Relaxed crystal structures

Sc4Al2N3 (P-3m1), relaxed in r2SCAN:
{"group": "P-3m1", "cell": {"a": 3.183, "c": 14.595}, "sites": [["N", "1a", 0, 0, 0], ["Sc", "2d", "1/3", "2/3", 0.0863], ["N", "2d", "2/3", "1/3", 0.182], ["Sc", "2c", 0, 0, 0.2593], ["Al", "2d", "1/3", "2/3", 0.4272]]}

Al3Ti8N7 (R-3m), relaxed in r2SCAN:
{"group": "R-3m", "cell": {"a": 2.966, "c": 77.369}, "sites": [["Al", "3a", 0, 0, 0], ["N", "6c", 0, 0, 0.3479], ["Ti", "6c", 0, 0, 0.3017], ["N", "6c", 0, 0, 0.0469], ["Ti", "6c", 0, 0, 0.3952], ["Al", "6c", 0, 0, 0.2425], ["Ti", "6c", 0, 0, 0.4532], ["N", "6c", 0, 0, 0.1348], ["Ti", "6c", 0, 0, 0.183], ["N", "3b", 0, 0, 0.5]]}

AlNb4N5 (P63/mmc), relaxed in r2SCAN:
{"group": "P6_3/mmc", "cell": {"a": 2.942, "c": 27.483}, "sites": [["Al", "2a", 0, 0, 0], ["N", "4f", "1/3", "2/3", 0.0409], ["Nb", "4f", "2/3", "1/3", 0.093], ["N", "4f", "1/3", "2/3", 0.1451], ["Nb", "4f", "2/3", "1/3", 0.1975], ["N", "2c", "1/3", "2/3", 0.25]]}

AlTi4N4 (P63/mmc), relaxed in r2SCAN:
{"group": "P6_3/mmc", "cell": {"a": 2.971, "c": 47.79}, "sites": [["Al", "2a", 0, 0, 0], ["N", "4f", "1/3", "2/3", 0.0236], ["Ti", "4f", "2/3", "1/3", 0.0514], ["N", "4e", 0, 0, 0.0759], ["Ti", "4f", "1/3", "2/3", 0.1008], ["N", "4f", "2/3", "1/3", 0.1275], ["Ti", "4e", 0, 0, 0.1536], ["N", "4f", "1/3", "2/3", 0.179], ["Ti", "4f", "2/3", "1/3", 0.2031], ["Al", "2b", 0, 0, 0.25]]}

Al2Ti8N7 (R-3m), relaxed in r2SCAN:
{"group": "R-3m", "cell": {"a": 2.984, "c": 71.403}, "sites": [["N", "3a", 0, 0, 0], ["Ti", "6c", 0, 0, 0.3507], ["N", "6c", 0, 0, 0.299], ["Ti", "6c", 0, 0, 0.0512], ["N", "6c", 0, 0, 0.402], ["Ti", "6c", 0, 0, 0.2473], ["N", "6c", 0, 0, 0.1033], ["Ti", "6c", 0, 0, 0.4524], ["Al", "6c", 0, 0, 0.1828]]}

Sc4AlN3 (Cmcm), relaxed in r2SCAN:
{"group": "Cmcm", "cell": {"a": 3.201, "b": 30.156, "c": 4.469}, "sites": [["N", "4c", 0, 0.2766, 0.25], ["Sc", "4c", 0, 0.7247, 0.25], ["N", "4c", 0, 0.1698, 0.25], ["Sc", "4c", 0, 0.8285, 0.25], ["N", "4c", 0, 0.3838, 0.25], ["Sc", "4c", 0, 0.6222, 0.25], ["Sc", "4c", 0, 0.9346, 0.25], ["Al", "4c", 0, 0.5225, 0.25]]}

Sc4AlN3 (Pmmn), relaxed in r2SCAN:
{"group": "Pmmn", "origin": 2, "cell": {"a": 3.196, "b": 4.473, "c": 30.223}, "sites": [["N", "2a", 0.25, 0.25, 0.0264], ["Sc", "2b", 0.25, 0.75, 0.0263], ["N", "2a", 0.25, 0.25, 0.9209], ["Sc", "2b", 0.25, 0.75, 0.9217], ["N", "2a", 0.25, 0.25, 0.1321], ["Sc", "2b", 0.25, 0.75, 0.131], ["N", "2a", 0.25, 0.25, 0.8152], ["Sc", "2b", 0.25, 0.75, 0.8175], ["N", "2a", 0.25, 0.25, 0.2383], ["Sc", "2b", 0.25, 0.75, 0.2361], ["N", "2a", 0.25, 0.25, 0.7088], ["Sc", "2b", 0.25, 0.75, 0.7148], ["Sc", "2b", 0.25, 0.75, 0.3428], ["Al", "2b", 0.25, 0.75, 0.6158], ["Al", "2a", 0.25, 0.25, 0.5686], ["Sc", "2a", 0.25, 0.25, 0.4696]]}
